Relaxed crystal structures

Cs3F (Pm-3m), relaxed in r2SCAN+rVV10:
{"group": "Pm-3m", "cell": {"a": 6.066}, "sites": [["F", "1a", 0, 0, 0], ["Cs", "3d", 0.5, 0, 0]]}

Cs3Br (Pm-3m), no spin, relaxed in r2SCAN+rVV10:
{"group": "Pm-3m", "cell": {"a": 7.17}, "sites": [["Br", "1a", 0, 0, 0], ["Cs", "3d", 0.5, 0, 0]]}

Cs4SbBr (P4/mmm), relaxed in r2SCAN+rVV10:
{"group": "P4/mmm", "cell": {"a": 6.275, "c": 8.508}, "sites": [["Sb", "1a", 0, 0, 0], ["Br", "1d", 0.5, 0.5, 0.5], ["Cs", "4i", 0, 0.5, 0.252]]}

Cs5I4Br (Immm), relaxed in r2SCAN+rVV10:
{"group": "Immm", "cell": {"a": 4.54, "b": 6.262, "c": 32.8}, "sites": [["Br", "2a", 0, 0, 0], ["Cs", "2c", 0.5, 0.5, 0], ["Cs", "4j", 0.5, 0, 0.0921], ["I", "4j", 0.5, 0, 0.4049], ["I", "4i", 0, 0, 0.1923], ["Cs", "4i", 0, 0, 0.3077]]}

Cs3TeBr (Cmcm), relaxed in r2SCAN+rVV10:
{"group": "Cmcm", "cell": {"a": 5.238, "b": 17.149, "c": 11.847}, "sites": [["Br", "4a", 0, 0, 0], ["Te", "4c", 0, 0.7532, 0.25], ["Cs", "4c", 0, 0.1022, 0.25], ["Cs", "8f", 0, 0.3517, 0.0601]]}

Cs5I4Br (Imm2), relaxed in r2SCAN+rVV10:
{"group": "Imm2", "cell": {"a": 4.551, "b": 6.249, "c": 32.855}, "sites": [["Br", "2a", 0, 0, 0], ["Cs", "2a", 0, 0, 0.5008], ["I", "2b", 0, 0.5, 0.0954], ["Cs", "2b", 0, 0.5, 0.5915], ["I", "2a", 0, 0, 0.1915], ["Cs", "2a", 0, 0, 0.693], ["I", "2b", 0, 0.5, 0.2913], ["Cs", "2b", 0, 0.5, 0.79], ["I", "2a", 0, 0, 0.388], ["Cs", "2a", 0, 0, 0.8902]]}

Cs5I4Br (Amm2), relaxed in r2SCAN+rVV10:
{"group": "Amm2", "cell": {"a": 4.537, "b": 4.542, "c": 45.246}, "sites": [["Cs", "2a", 0, 0, 0], ["Cs", "2a", 0, 0, 0.0989], ["Cs", "2a", 0, 0, 0.1992], ["Cs", "2a", 0, 0, 0.2994], ["Cs", "2a", 0, 0, 0.4002], ["I", "2b", 0.5, 0, 0.5476], ["I", "2b", 0.5, 0, 0.6477], ["I", "2b", 0.5, 0, 0.7479], ["I", "2b", 0.5, 0, 0.8482], ["Br", "2b", 0.5, 0, 0.9419]]}

Cs5I4Br (P4/mmm), relaxed in r2SCAN+rVV10:
{"group": "P4/mmm", "cell": {"a": 4.48, "c": 22.444}, "sites": [["Br", "1a", 0, 0, 0], ["I", "2g", 0, 0, 0.1943], ["I", "2g", 0, 0, 0.3981], ["Cs", "2h", 0.5, 0.5, 0.0918], ["Cs", "2h", 0.5, 0.5, 0.2962], ["Cs", "1d", 0.5, 0.5, 0.5]]}
